Relaxed point defects in Cu2SiZnTe4 (I-4)

Each is one defect in a periodic cell, named by the atoms that it adds and removes. Nearby atoms may have rearranged, and its site needn't be the most stable one. Unless it was free, the lattice is the bulk crystal's, which may come from another functional.

One Te vacancy (Cu12Si6Te23Zn6, charge -2), relaxed in r2SCAN:
47
Lattice="2.9925 -8.9774 -5.9359 2.9925 8.9774 -5.9359 8.9774 -2.9925 5.9359" pbc="T T T"
Cu 5.955 0.007 -11.807
Cu 6.01 -3.115 -8.963
Zn 8.894 -0.06 -8.854
Cu 5.915 3.026 -8.825
Te 4.482 -4.446 -7.363
Te 7.341 -1.563 -7.386
Te 4.45 1.512 -7.359
Cu 8.973 -3.064 -6.012
Si 5.946 -6.024 -5.938
Si 11.914 0.01 -5.896
Si 6.008 0.072 -5.811
Cu 3.043 3.105 -5.833
Si 5.914 5.97 -5.84
Zn 7.738 1.424 -4.605
Te 7.426 -4.509 -4.458
Te 10.338 -1.441 -4.493
Te 4.409 -7.406 -4.399
Te 13.477 -4.54 -4.403
Te 4.375 -1.454 -4.445
Te 4.679 4.405 -4.325
Cu 8.906 -5.953 -2.956
Zn 11.932 -2.947 -2.966
Cu 9.067 0.149 -2.953
Zn 5.898 -2.983 -2.93
Cu 3.007 0.065 -2.886
Cu 8.854 6.008 -2.872
Te 7.412 4.362 -1.563
Te 10.351 -4.453 -1.452
Te 7.477 -1.339 -1.537
Te 4.45 1.659 -1.531
Te 10.374 -10.48 -1.418
Te 7.467 -7.453 -1.433
Te 1.54 -1.441 -1.416
Te 10.456 1.564 -1.37
Te 4.422 -4.54 -1.345
Cu 11.887 -5.97 0.021
Si 8.961 -2.85 -0.004
Cu 5.884 0.107 -0.043
Si 8.916 3.107 -0.008
Cu 6.083 -5.939 0.12
Te 10.426 -7.499 1.516
Te 7.455 -4.294 1.502
Te 4.489 -1.488 1.467
Te 10.5 -1.465 1.516
Te 7.419 1.591 1.473
Zn 8.941 -5.896 3.007
Zn 8.92 0.047 2.999

One Te vacancy (Cu12Si6Te23Zn6, charge -1, atomic moments summing to 0.6 μB), relaxed in r2SCAN:
47
Lattice="2.9925 -8.9774 -5.9359 2.9925 8.9774 -5.9359 8.9774 -2.9925 5.9359" pbc="T T T"
Cu 5.956 -3.113 -8.981
Zn 8.864 -0.053 -8.895
Cu 5.907 3.028 -8.846
Te 4.467 -4.439 -7.353
Te 7.346 -1.584 -7.414
Te 4.488 1.538 -7.333
Cu 8.958 -3.084 -6.012
Si 5.941 -6.016 -5.938
Cu 14.926 -2.979 -5.882
Si 6.048 0.04 -5.871
Si 11.928 0.009 -5.887
Cu 3.039 3.101 -5.808
Si 5.902 5.991 -5.838
Zn 7.92 1.285 -4.718
Te 10.346 -1.464 -4.5
Te 4.394 -7.398 -4.415
Te 7.422 -4.509 -4.449
Te 13.456 -4.521 -4.417
Te 4.424 -1.395 -4.446
Te 4.663 4.429 -4.32
Cu 8.883 -5.946 -2.919
Zn 5.912 -2.971 -2.938
Zn 11.941 -2.96 -2.922
Cu 3.014 0.079 -2.884
Cu 9.115 0.051 -2.889
Zn 11.943 3.075 -2.9
Cu 8.838 6.012 -2.865
Te 7.406 4.356 -1.569
Te 7.46 -1.351 -1.5
Te 4.45 1.677 -1.529
Te 10.367 -10.478 -1.421
Te 7.443 -7.492 -1.431
Te 4.393 -4.509 -1.377
Te 10.346 -4.454 -1.426
Te 1.545 -1.425 -1.42
Te 10.439 1.567 -1.365
Cu 6.125 -5.854 0.001
Cu 11.901 -5.949 0.039
Si 8.946 -2.864 0.02
Cu 5.864 0.126 -0.03
Si 8.879 3.105 0.014
Te 10.422 -7.483 1.521
Te 7.443 -4.307 1.543
Te 4.483 -1.482 1.469
Te 10.488 -1.473 1.524
Te 7.391 1.595 1.501
Zn 8.914 0.05 3.001

One Zn vacancy (Cu12Si6Te24Zn5, charge -2), relaxed in r2SCAN:
47
Lattice="2.9925 -8.9774 -5.9359 2.9925 8.9774 -5.9359 8.9774 -2.9925 5.9359" pbc="T T T"
Cu 6.034 -3.069 -8.97
Zn 8.972 -0.035 -8.907
Cu 5.968 2.996 -8.876
Te 4.543 -4.483 -7.399
Te 7.44 -1.573 -7.414
Te 4.546 1.496 -7.36
Si 6.006 -6.062 -5.974
Cu 9.048 -3.073 -5.996
Cu 3 -2.998 -5.937
Si 6.086 0.01 -5.907
Si 11.957 -0.01 -5.939
Cu 8.91 2.934 -5.862
Cu 3.058 3.065 -5.868
Si 5.908 5.978 -5.904
Te 13.516 -4.556 -4.46
Te 7.483 -4.543 -4.486
Te 10.443 -1.47 -4.478
Te 4.477 -1.431 -4.49
Te 4.447 -7.434 -4.449
Te 7.358 1.508 -4.364
Te 4.639 4.466 -4.381
Cu 8.967 -5.995 -2.983
Zn 5.963 -2.998 -2.975
Zn 12.009 -2.993 -2.976
Cu 8.958 0.048 -3.029
Cu 3.058 0.058 -2.934
Zn 11.948 3.005 -2.947
Cu 8.891 5.961 -2.923
Te 4.513 1.634 -1.561
Te 7.462 4.342 -1.573
Te 10.405 -10.503 -1.478
Te 10.42 -4.506 -1.475
Te 7.533 -1.464 -1.483
Te 1.557 -1.439 -1.497
Te 7.503 -7.459 -1.45
Te 4.422 -4.492 -1.44
Te 10.439 1.465 -1.444
Cu 5.923 0.064 -0.061
Si 8.964 3.053 -0.05
Si 8.964 -2.986 0.004
Cu 0.003 -0.002 0
Te 4.512 -1.526 1.427
Te 7.469 1.554 1.437
Te 10.481 -7.527 1.474
Te 7.426 -4.431 1.477
Te 10.512 -1.538 1.464
Zn 8.973 0.01 2.955

One Si vacancy (Cu12Si5Te24Zn6, charge -4), relaxed in r2SCAN:
47
Lattice="2.9925 -8.9774 -5.9359 2.9925 8.9774 -5.9359 8.9774 -2.9925 5.9359" pbc="T T T"
Cu 5.97 -0.007 -11.798
Cu 6.096 -2.973 -8.875
Cu 5.869 2.996 -8.885
Zn 8.914 -0.189 -8.847
Te 4.56 -4.463 -7.41
Te 7.372 -1.462 -7.329
Te 4.587 1.476 -7.341
Cu 8.887 -2.985 -6.004
Cu 3.07 2.963 -5.989
Si 5.99 -6.022 -5.94
Cu 3.034 -2.934 -5.903
Si 11.926 0.008 -5.923
Si 5.992 5.941 -5.935
Cu 8.953 2.924 -5.845
Te 7.465 -4.535 -4.456
Te 4.51 -1.393 -4.547
Te 10.384 -1.446 -4.512
Te 7.447 1.367 -4.541
Te 4.5 4.511 -4.46
Te 4.47 -7.424 -4.416
Te 13.463 -4.53 -4.38
Zn 6.164 2.935 -3.058
Cu 8.972 -5.97 -2.962
Zn 5.787 -2.95 -3.036
Cu 3.003 -0.102 -2.998
Cu 8.97 0.097 -2.996
Zn 11.984 2.973 -2.952
Zn 12.002 -2.767 -2.917
Te 7.51 -7.485 -1.499
Te 10.443 -4.465 -1.493
Te 7.542 -1.501 -1.532
Te 4.443 1.484 -1.528
Te 10.431 -10.493 -1.448
Te 4.437 -4.56 -1.447
Te 1.528 -1.478 -1.419
Te 10.45 1.47 -1.42
Te 7.522 4.531 -1.434
Cu 6.021 0.013 -0.065
Si 8.979 -2.981 -0.014
Si 9.017 3.038 -0.013
Te 10.498 -7.492 1.408
Te 4.547 -1.537 1.408
Te 7.473 1.563 1.449
Te 7.465 -4.459 1.46
Te 10.517 -1.541 1.464
Cu 5.988 -2.991 2.962
Zn 9.006 0.001 2.967

One Si vacancy (Cu12Si5Te24Zn6, charge -2), relaxed in r2SCAN:
47
Lattice="2.9925 -8.9774 -5.9359 2.9925 8.9774 -5.9359 8.9774 -2.9925 5.9359" pbc="T T T"
Cu 5.971 -0.009 -11.813
Cu 6.066 -3 -8.911
Cu 5.905 2.997 -8.904
Zn 8.909 -0.131 -8.844
Te 4.548 -4.465 -7.412
Te 7.358 -1.504 -7.374
Te 4.603 1.505 -7.377
Si 6.002 -6.009 -5.953
Cu 8.902 -2.969 -5.965
Cu 3.054 2.968 -5.967
Cu 3.034 -2.941 -5.891
Si 11.936 0.006 -5.92
Cu 8.953 2.95 -5.871
Si 5.993 5.962 -5.92
Te 4.534 -1.366 -4.612
Te 7.471 1.387 -4.571
Te 7.46 -4.508 -4.451
Te 10.389 -1.442 -4.476
Te 4.473 -7.421 -4.446
Te 13.47 -4.544 -4.411
Te 4.52 4.483 -4.447
Cu 8.96 -5.963 -2.968
Zn 5.766 -2.919 -3.032
Cu 3.018 -0.123 -3.017
Cu 8.954 0.088 -2.992
Zn 6.188 2.908 -3.007
Zn 12.012 -2.85 -2.898
Zn 11.986 2.987 -2.944
Te 7.512 -7.471 -1.488
Te 10.432 -4.487 -1.481
Te 7.531 -1.495 -1.526
Te 4.444 1.47 -1.533
Te 10.428 -10.499 -1.445
Te 4.438 -4.535 -1.448
Te 1.536 -1.471 -1.425
Te 10.441 1.466 -1.439
Te 7.523 4.548 -1.426
Cu 6.003 0.001 -0.056
Si 8.972 -2.982 -0.005
Si 8.986 3.014 0.015
Te 10.502 -7.49 1.425
Te 4.539 -1.525 1.443
Te 7.46 -4.456 1.463
Te 10.532 -1.55 1.464
Te 7.452 1.543 1.465
Cu 5.989 -2.993 2.961
Zn 9.001 -0.011 2.979

One Si vacancy (Cu12Si5Te24Zn6, charge -3, atomic moments summing to 0.7 μB), relaxed in r2SCAN:
47
Lattice="2.9925 -8.9774 -5.9359 2.9925 8.9774 -5.9359 8.9774 -2.9925 5.9359" pbc="T T T"
Cu 5.971 -0.005 -11.806
Cu 6.072 -2.989 -8.898
Zn 8.919 -0.154 -8.851
Cu 5.892 3 -8.897
Te 4.552 -4.466 -7.407
Te 7.366 -1.485 -7.363
Te 4.59 1.491 -7.372
Si 6.001 -6.016 -5.951
Cu 8.896 -2.971 -5.971
Cu 3.063 2.967 -5.967
Cu 3.033 -2.941 -5.89
Si 11.932 0.005 -5.924
Cu 8.955 2.937 -5.853
Si 5.991 5.953 -5.931
Te 4.523 -1.377 -4.579
Te 7.456 1.375 -4.559
Te 7.459 -4.521 -4.45
Te 10.391 -1.441 -4.485
Te 4.475 -7.42 -4.432
Te 13.466 -4.541 -4.402
Te 4.514 4.499 -4.449
Cu 8.965 -5.965 -2.966
Zn 5.772 -2.933 -3.034
Cu 3.013 -0.112 -3.009
Cu 8.957 0.094 -2.993
Zn 6.183 2.923 -3.032
Zn 12.001 -2.834 -2.91
Zn 11.985 2.985 -2.948
Te 7.511 -7.477 -1.491
Te 10.433 -4.483 -1.479
Te 7.533 -1.497 -1.53
Te 4.448 1.477 -1.533
Te 10.431 -10.495 -1.449
Te 4.44 -4.547 -1.442
Te 1.532 -1.471 -1.421
Te 10.449 1.465 -1.434
Te 7.52 4.542 -1.427
Cu 6.014 0.008 -0.06
Si 8.972 -2.978 -0.012
Si 9.001 3.022 -0.002
Te 10.495 -7.493 1.42
Te 4.544 -1.533 1.425
Te 7.464 -4.455 1.46
Te 10.522 -1.547 1.464
Te 7.463 1.556 1.458
Cu 5.988 -2.993 2.962
Zn 9.004 -0.004 2.969

One Si vacancy (Cu12Si5Te24Zn6, charge -1, atomic moments summing to 0.7 μB), relaxed in r2SCAN:
47
Lattice="2.9925 -8.9774 -5.9359 2.9925 8.9774 -5.9359 8.9774 -2.9925 5.9359" pbc="T T T"
Cu 5.98 -0.013 -11.828
Cu 6.052 -3.001 -8.9
Cu 5.917 2.984 -8.879
Zn 8.895 -0.129 -8.812
Te 4.544 -4.477 -7.408
Te 7.345 -1.53 -7.341
Te 4.601 1.489 -7.347
Cu 8.919 -2.978 -5.965
Cu 3.039 2.981 -5.984
Si 5.996 -6.017 -5.943
Cu 3.009 -2.974 -5.891
Si 11.944 -0.009 -5.924
Cu 8.946 2.952 -5.866
Te 4.484 -1.414 -4.581
Te 7.437 1.39 -4.591
Te 7.484 -4.532 -4.457
Te 10.407 -1.449 -4.47
Te 4.506 4.505 -4.466
Te 4.466 -7.437 -4.435
Te 13.483 -4.54 -4.421
Cu 8.963 -5.986 -2.963
Zn 5.852 -2.941 -3.042
Cu 3.019 -0.068 -3.016
Cu 8.956 0.097 -3.026
Zn 6.177 2.949 -3.028
Zn 12.017 -2.884 -2.881
Te 10.433 -10.505 -1.45
Te 7.509 -7.475 -1.47
Te 4.442 -4.522 -1.456
Te 10.424 -4.502 -1.476
Te 1.552 -1.454 -1.452
Te 7.53 -1.468 -1.533
Te 4.46 1.489 -1.533
Te 10.435 1.482 -1.464
Te 7.533 4.553 -1.438
Cu 5.991 0.005 -0.052
Si 3.007 -2.991 0.013
Si 8.973 -2.971 -0.016
Si 8.984 3.018 0.017
Te 10.502 -7.517 1.454
Te 7.464 -4.44 1.451
Te 4.533 -1.511 1.46
Te 10.526 -1.532 1.451
Te 7.455 1.539 1.46
Zn 8.994 -5.973 2.987
Cu 5.992 -2.987 2.954
Zn 8.991 -0.009 2.979

One interstitial Te atom (Cu12Si6Te25Zn6, charge -2), loosely relaxed in r2SCAN:
49
Lattice="2.9925 -8.9774 -5.9359 2.9925 8.9774 -5.9359 8.9774 -2.9925 5.9359" pbc="T T T"
Zn 9.07 -0.056 -8.861
Cu 6.162 -2.923 -8.693
Te 4.582 -4.514 -7.422
Te 4.608 1.598 -7.259
Te 7.625 -1.529 -7.211
Cu 3.056 -3.005 -5.989
Si 6.045 -5.947 -5.895
Cu 9.137 -3.15 -5.88
Si 12.02 -0.075 -5.876
Si 6.056 -0.004 -5.896
Si 5.932 5.948 -5.922
Cu 8.864 3.03 -5.738
Te 4.488 -1.459 -4.474
Te 4.305 4.589 -4.519
Te 4.586 -7.401 -4.408
Te 7.591 -4.555 -4.397
Te 10.583 -1.595 -4.442
Te 11.782 -6.09 -4.266
Te 7.451 1.425 -4.327
Te 13.946 -4.246 -4.236
Te 9.632 -8.119 -3.963
Cu 9.092 -0.115 -3.078
Zn 5.855 3.139 -3.061
Zn 6.014 -3.003 -2.955
Cu 3.021 0.038 -3.018
Cu 3.042 -5.993 -2.941
Zn 12.188 -2.953 -2.871
Cu 8.783 -6.028 -2.688
Te 10.557 1.421 -1.674
Te 7.516 4.555 -1.683
Te 10.446 -4.489 -1.459
Te 1.601 -1.486 -1.542
Te 7.595 -1.483 -1.511
Te 4.433 1.55 -1.516
Te 4.465 -4.518 -1.424
Te 10.456 -10.65 -1.326
Te 7.384 -7.512 -1.168
Si 8.283 2.256 -0.716
Cu 6.646 0.694 -0.537
Si 8.999 -2.982 0.006
Cu 11.883 0.012 -0.008
Cu 0.262 0.053 -0.026
Te 4.478 -1.516 1.316
Te 10.595 -7.549 1.432
Te 7.476 -4.389 1.491
Te 10.45 -1.487 1.485
Zn 9.048 -5.977 2.865
Cu 5.973 -2.865 2.882
Zn 8.828 -0.069 3.016

One interstitial Te atom (Cu12Si6Te25Zn6, charge -1, atomic moments summing to 0.7 μB), relaxed in r2SCAN:
49
Lattice="2.9925 -8.9774 -5.9359 2.9925 8.9774 -5.9359 8.9774 -2.9925 5.9359" pbc="T T T"
Zn 9.068 -0.061 -8.857
Cu 6.149 -2.916 -8.725
Te 4.588 -4.477 -7.388
Te 4.609 1.594 -7.269
Te 7.599 -1.526 -7.224
Cu 3.042 -2.993 -5.951
Si 6.047 -5.961 -5.884
Cu 9.118 -3.162 -5.887
Si 12.005 -0.054 -5.868
Si 6.045 -0.001 -5.886
Si 5.918 5.951 -5.927
Cu 8.851 3.037 -5.748
Te 10.58 -1.609 -4.461
Te 4.495 -1.462 -4.458
Te 4.302 4.582 -4.52
Te 4.576 -7.405 -4.399
Te 7.598 -4.572 -4.39
Te 11.803 -6.09 -4.268
Te 13.927 -4.23 -4.282
Te 7.459 1.423 -4.336
Te 9.677 -8.142 -3.941
Cu 9.105 -0.119 -3.096
Zn 5.861 3.129 -3.052
Cu 3.024 0.03 -3.012
Cu 3.039 -5.991 -2.939
Zn 6.01 -3.017 -2.945
Zn 12.17 -2.959 -2.852
Cu 8.817 -6.047 -2.707
Te 10.548 1.415 -1.681
Te 7.531 4.536 -1.669
Te 1.59 -1.477 -1.542
Te 7.6 -1.479 -1.531
Te 4.431 1.546 -1.51
Te 10.442 -10.618 -1.358
Te 4.451 -4.512 -1.424
Te 10.442 -4.49 -1.44
Te 7.373 -7.501 -1.177
Si 8.295 2.245 -0.718
Cu 6.649 0.683 -0.513
Si 8.991 -2.972 0.009
Cu 11.883 0.013 -0.016
Cu 0.249 0.083 -0.046
Te 4.464 -1.525 1.311
Te 10.584 -7.546 1.451
Te 7.473 -4.393 1.476
Te 10.469 -1.496 1.477
Zn 9.039 -5.963 2.872
Cu 5.972 -2.871 2.866
Zn 8.927 -0.05 3.05

Te in place of one Cu atom (Cu11Si6Te25Zn6, charge +3), loosely relaxed in r2SCAN:
48
Lattice="2.9925 -8.9774 -5.9359 2.9925 8.9774 -5.9359 8.9774 -2.9925 5.9359" pbc="T T T"
Cu 6.026 -3.051 -8.883
Cu 5.952 3.027 -8.867
Zn 9.034 -0.083 -8.801
Te 4.521 -4.466 -7.383
Te 7.414 -1.537 -7.4
Te 4.539 1.518 -7.409
Si 6.091 -5.913 -6.006
Cu 8.987 -2.982 -5.951
Cu 2.994 -2.964 -5.932
Si 5.99 0.007 -5.947
Si 11.872 0.083 -5.886
Cu 2.994 2.962 -5.936
Cu 8.962 2.997 -5.88
Si 6.052 5.877 -5.873
Te 7.543 -4.511 -4.455
Te 4.491 -1.458 -4.49
Te 10.419 -1.451 -4.468
Te 7.5 1.44 -4.471
Te 4.448 4.498 -4.477
Te 4.657 -7.243 -4.3
Te 13.258 -4.771 -4.268
Cu 8.972 -5.964 -2.958
Zn 6.014 -2.965 -2.969
Cu 3.063 0.023 -3.007
Cu 8.958 -0.005 -2.974
Zn 11.902 2.903 -3.042
Zn 5.98 2.967 -2.996
Cu 8.91 5.958 -3.004
Zn 11.886 -2.919 -2.891
Te 10.174 -10.234 -1.685
Te 1.801 -1.727 -1.668
Te 7.494 -7.394 -1.46
Te 4.485 -4.527 -1.474
Te 7.532 -1.467 -1.457
Te 10.434 1.428 -1.475
Te 4.473 1.457 -1.461
Te 7.491 4.507 -1.488
Te 10.404 -4.512 -1.439
Si 8.902 2.915 -0.105
Si 8.964 -2.987 0.009
Cu 5.992 -0.023 -0.002
Te 11.962 5.973 -0.012
Te 10.518 -7.536 1.434
Te 7.454 -4.429 1.487
Te 10.518 -1.563 1.471
Te 4.497 -1.533 1.453
Te 7.417 1.555 1.463
Zn 9.066 0.073 2.858

Te in place of one Cu atom (Cu11Si6Te25Zn6, charge +1), loosely relaxed in r2SCAN:
48
Lattice="2.9925 -8.9774 -5.9359 2.9925 8.9774 -5.9359 8.9774 -2.9925 5.9359" pbc="T T T"
Cu 6.063 -3.078 -8.918
Zn 9.068 -0.068 -8.873
Te 7.446 -1.532 -7.451
Te 4.566 -4.489 -7.388
Te 4.578 1.502 -7.431
Si 6.135 -5.936 -5.99
Cu 9.017 -2.976 -5.99
Si 6.007 -0.024 -5.955
Cu 3.003 2.93 -5.954
Cu 3.012 -2.985 -5.948
Cu 8.982 3.008 -5.857
Te 14.361 -2.532 -5.561
Te 7.596 -4.481 -4.49
Te 4.495 -1.466 -4.485
Te 10.452 -1.449 -4.515
Te 7.525 1.408 -4.474
Te 4.484 4.486 -4.529
Te 4.731 -7.215 -4.307
Te 13.195 -4.845 -4.26
Cu 8.894 5.901 -3.055
Cu 8.98 -5.981 -2.974
Zn 6.013 -3.005 -2.984
Cu 3.035 -0.045 -2.967
Cu 8.985 -0.044 -2.984
Zn 5.986 2.952 -3.037
Cu 3.006 -5.913 -2.921
Zn 11.885 -2.93 -2.896
Te 10.116 -10.211 -1.753
Te 7.458 -7.359 -1.458
Te 1.669 -1.567 -1.462
Te 7.541 -1.499 -1.469
Te 4.487 1.446 -1.494
Te 10.448 1.413 -1.499
Te 7.509 4.469 -1.502
Te 4.541 -4.547 -1.442
Te 10.395 -4.515 -1.436
Si 3.034 -3.072 -0.066
Si 8.895 2.857 -0.098
Si 8.896 -8.84 0.019
Si 8.953 -3.014 0.023
Cu 5.98 -0.062 -0.018
Te 4.487 -1.582 1.413
Te 7.4 1.487 1.449
Te 10.53 -7.514 1.464
Te 7.498 -4.472 1.526
Te 10.537 -1.601 1.463
Zn 9.109 0.053 2.843
Zn 9.049 -5.993 3.023

Te in place of one Zn atom (Cu12Si6Te25Zn5, charge +1, atomic moments summing to 0.7 μB), loosely relaxed in r2SCAN:
48
Lattice="2.9925 -8.9774 -5.9359 2.9925 8.9774 -5.9359 8.9774 -2.9925 5.9359" pbc="T T T"
Cu 5.954 3.015 -8.861
Cu 5.893 -2.918 -8.849
Te 4.544 -4.467 -7.362
Te 7.491 -1.58 -7.435
Te 4.57 1.512 -7.362
Si 6.055 -0.062 -5.993
Cu 2.999 -8.953 -5.935
Cu 9.029 -3.054 -5.941
Cu 3.041 -2.957 -5.887
Si 5.942 -5.948 -5.814
Te 7.771 1.325 -4.662
Te 4.236 4.82 -4.684
Te 13.486 -4.477 -4.473
Te 10.486 -1.484 -4.488
Te 4.412 -7.429 -4.403
Te 7.521 -4.502 -4.422
Te 4.511 -1.399 -4.431
Te 5.477 2.538 -3.44
Zn 5.998 -8.968 -2.967
Cu 9.032 -5.929 -2.956
Cu 9.028 -0.07 -2.975
Cu 2.953 0.028 -2.969
Zn 6.01 -2.96 -2.937
Zn 11.988 -2.978 -2.929
Cu 8.953 5.908 -2.911
Te 10.415 -10.515 -1.47
Te 7.594 -7.456 -1.515
Te 4.445 -4.484 -1.468
Te 1.492 -1.459 -1.518
Te 10.395 1.491 -1.523
Te 7.503 4.422 -1.471
Te 10.465 -4.492 -1.424
Te 7.555 -1.457 -1.439
Te 4.267 1.251 -1.118
Cu 6.103 -5.916 -0.095
Si 3.025 -2.898 -0.07
Cu 11.935 0.02 -0.07
Si 9.002 -8.975 -0.005
Si 9.019 -2.965 0.018
Si 8.992 3.018 -0.008
Cu 6.101 -0.064 0.153
Te 10.519 -7.523 1.463
Te 7.482 -4.407 1.461
Te 4.527 -1.579 1.524
Te 10.511 -1.479 1.474
Te 7.512 1.584 1.513
Zn 8.964 -6.007 2.919
Zn 8.978 0.004 3.01

Cu in place of one Te atom (Cu13Si6Te23Zn6, charge +1), relaxed in r2SCAN:
48
Lattice="2.9925 -8.9774 -5.9359 2.9925 8.9774 -5.9359 8.9774 -2.9925 5.9359" pbc="T T T"
Cu 5.9 -3.086 -9.01
Zn 8.891 -0.142 -8.962
Cu 5.933 2.977 -8.912
Te 7.368 -1.642 -7.489
Te 4.51 -4.484 -7.392
Te 4.623 1.465 -7.357
Cu 8.907 -3.034 -5.972
Si 5.95 -6.009 -5.92
Cu 3.027 -2.947 -5.919
Cu 3.012 8.945 -5.94
Si 6.312 0.084 -5.845
Cu 8.504 0.654 -5.379
Te 4.45 4.483 -4.562
Te 4.435 -7.452 -4.451
Te 7.476 -4.559 -4.459
Te 13.442 -4.518 -4.482
Te 4.578 -1.378 -4.526
Te 10.381 -1.444 -4.527
Zn 5.94 -2.991 -2.997
Cu 3.024 -0.024 -3.037
Cu 8.89 -6.005 -2.913
Zn 11.98 -3.008 -2.864
Cu 9.076 -0.049 -2.932
Zn 5.698 3.345 -2.632
Te 10.444 -10.512 -1.462
Te 4.428 -4.55 -1.481
Te 1.589 -1.471 -1.481
Te 7.498 -1.458 -1.516
Te 4.415 1.452 -1.469
Te 10.407 1.502 -1.475
Te 7.432 -7.596 -1.422
Te 10.379 -4.531 -1.449
Te 7.581 4.556 -1.449
Cu 6.153 -5.852 -0.13
Cu 11.951 -0.078 -0.069
Si 9.027 -9.001 0.019
Si 3.015 -3.004 -0.019
Si 8.97 -2.959 -0.021
Cu 5.998 0.009 -0.019
Si 8.932 2.971 0.037
Te 4.531 -1.551 1.427
Te 10.502 -7.502 1.472
Te 7.478 -4.412 1.488
Te 10.493 -1.541 1.46
Te 7.405 1.528 1.505
Cu 5.999 -2.951 2.941
Zn 8.999 -5.968 2.987
Zn 8.977 -0.007 2.966

Cu in place of one Te atom (Cu13Si6Te23Zn6, charge -1), loosely relaxed in r2SCAN:
48
Lattice="2.9925 -8.9774 -5.9359 2.9925 8.9774 -5.9359 8.9774 -2.9925 5.9359" pbc="T T T"
Cu 5.952 -3.235 -9.064
Zn 8.867 -0.071 -8.882
Cu 5.937 3.003 -8.835
Te 7.322 -1.704 -7.548
Te 4.461 -4.484 -7.379
Te 4.501 1.433 -7.404
Si 5.954 -6.042 -5.971
Cu 8.849 -3.02 -5.959
Si 6.072 -0.091 -5.952
Cu 14.933 -2.995 -5.882
Si 11.883 0.018 -5.877
Cu 3.091 3.012 -5.884
Si 5.927 5.963 -5.87
Cu 8.985 3.08 -5.656
Cu 7.818 1.029 -5.129
Te 7.425 -4.557 -4.453
Te 4.411 -1.467 -4.489
Te 10.255 -1.386 -4.479
Te 4.416 -7.412 -4.431
Te 13.462 -4.549 -4.413
Te 4.709 4.342 -4.382
Zn 7.717 2.713 -3.493
Zn 5.913 -2.987 -2.953
Zn 11.872 -2.966 -2.968
Cu 8.942 0.324 -3.03
Cu 8.847 -6.001 -2.895
Cu 3.038 0.05 -2.937
Cu 8.883 6.035 -2.902
Te 7.475 -1.333 -1.561
Te 4.469 1.636 -1.559
Te 7.477 4.423 -1.475
Te 10.352 -10.472 -1.395
Te 4.441 -4.541 -1.361
Te 10.33 -4.484 -1.449
Te 1.566 -1.429 -1.428
Te 10.464 1.528 -1.375
Te 7.342 -7.462 -1.337
Cu 5.886 0.093 -0.056
Cu 11.889 -5.991 0.023
Si 8.974 -2.83 -0.043
Si 8.944 3.025 0.055
Te 10.428 -7.518 1.524
Te 7.513 -4.261 1.517
Te 4.489 -1.494 1.455
Te 10.514 -1.479 1.488
Te 7.384 1.556 1.508
Zn 8.98 -5.905 3.025
Zn 8.92 0.001 2.987

Cu in place of one Si atom (Cu13Si5Te24Zn6, charge -3), relaxed in r2SCAN:
48
Lattice="2.9925 -8.9774 -5.9359 2.9925 8.9774 -5.9359 8.9774 -2.9925 5.9359" pbc="T T T"
Cu 5.961 -0.002 -11.803
Cu 6.055 -3.007 -8.92
Zn 8.929 -0.132 -8.877
Cu 5.912 3.01 -8.917
Te 4.547 -4.452 -7.409
Te 7.413 -1.528 -7.401
Te 4.548 1.518 -7.404
Cu 8.924 -2.995 -5.98
Cu 3.045 2.968 -5.97
Si 5.988 -5.999 -5.943
Cu 3.003 -2.957 -5.921
Cu 5.979 -0.008 -5.929
Si 11.924 0.002 -5.931
Cu 8.973 2.952 -5.879
Si 5.991 5.942 -5.935
Te 7.482 -4.528 -4.46
Te 10.393 -1.455 -4.504
Te 4.451 -1.446 -4.475
Te 7.512 1.418 -4.476
Te 4.504 4.488 -4.466
Te 4.472 -7.421 -4.436
Te 13.464 -4.539 -4.401
Cu 8.971 -5.975 -2.964
Zn 5.86 -2.97 -3.005
Cu 2.976 -0.068 -2.958
Cu 8.992 0.047 -2.969
Zn 6.116 2.943 -3.012
Zn 11.988 -2.846 -2.94
Zn 11.974 2.978 -2.95
Te 10.43 -10.49 -1.451
Te 7.505 -7.479 -1.498
Te 4.439 -4.559 -1.452
Te 10.436 -4.478 -1.488
Te 7.547 -1.498 -1.51
Te 4.437 1.482 -1.508
Te 1.517 -1.483 -1.409
Te 10.446 1.469 -1.423
Te 7.534 4.528 -1.441
Si 8.988 -2.984 -0.002
Cu 6.016 0.012 -0.049
Si 9.003 3.021 -0.011
Te 10.475 -7.5 1.414
Te 4.541 -1.54 1.414
Te 7.469 -4.449 1.464
Te 10.523 -1.538 1.472
Te 7.467 1.556 1.457
Cu 5.989 -2.985 2.961
Zn 9.002 0.001 2.968

Cu in place of one Si atom (Cu13Si5Te24Zn6, charge -2, atomic moments summing to 0.8 μB), relaxed in r2SCAN:
48
Lattice="2.9925 -8.9774 -5.9359 2.9925 8.9774 -5.9359 8.9774 -2.9925 5.9359" pbc="T T T"
Cu 5.963 0 -11.812
Cu 6.041 -3.013 -8.931
Zn 8.937 -0.112 -8.883
Cu 5.921 3.007 -8.928
Te 4.544 -4.454 -7.408
Te 7.395 -1.52 -7.423
Te 4.567 1.51 -7.422
Cu 8.916 -2.981 -5.972
Cu 3.049 2.964 -5.966
Si 5.992 -5.996 -5.947
Cu 2.997 -2.966 -5.923
Cu 5.981 -0.011 -5.91
Si 11.933 0.001 -5.936
Cu 8.981 2.96 -5.891
Si 5.995 5.953 -5.93
Te 7.477 -4.516 -4.459
Te 4.444 -1.453 -4.478
Te 10.396 -1.45 -4.497
Te 7.52 1.436 -4.483
Te 4.505 4.487 -4.465
Te 4.474 -7.421 -4.449
Te 13.467 -4.54 -4.417
Cu 8.967 -5.973 -2.971
Zn 5.859 -2.967 -2.986
Cu 2.978 -0.067 -2.953
Cu 8.986 0.045 -2.966
Zn 6.109 2.947 -2.993
Zn 11.983 -2.877 -2.936
Zn 11.982 2.985 -2.947
Te 10.43 -10.495 -1.455
Te 7.509 -7.475 -1.496
Te 10.43 -4.488 -1.485
Te 7.542 -1.495 -1.506
Te 4.441 1.478 -1.505
Te 4.435 -4.556 -1.45
Te 1.521 -1.48 -1.409
Te 10.448 1.467 -1.434
Te 7.531 4.536 -1.438
Si 8.986 -2.986 0
Cu 6.012 0.007 -0.045
Si 8.992 3.01 0.002
Te 10.477 -7.503 1.422
Te 4.542 -1.537 1.428
Te 7.47 -4.449 1.465
Te 10.529 -1.545 1.468
Te 7.46 1.546 1.462
Cu 5.99 -2.989 2.96
Zn 9.003 -0.003 2.971
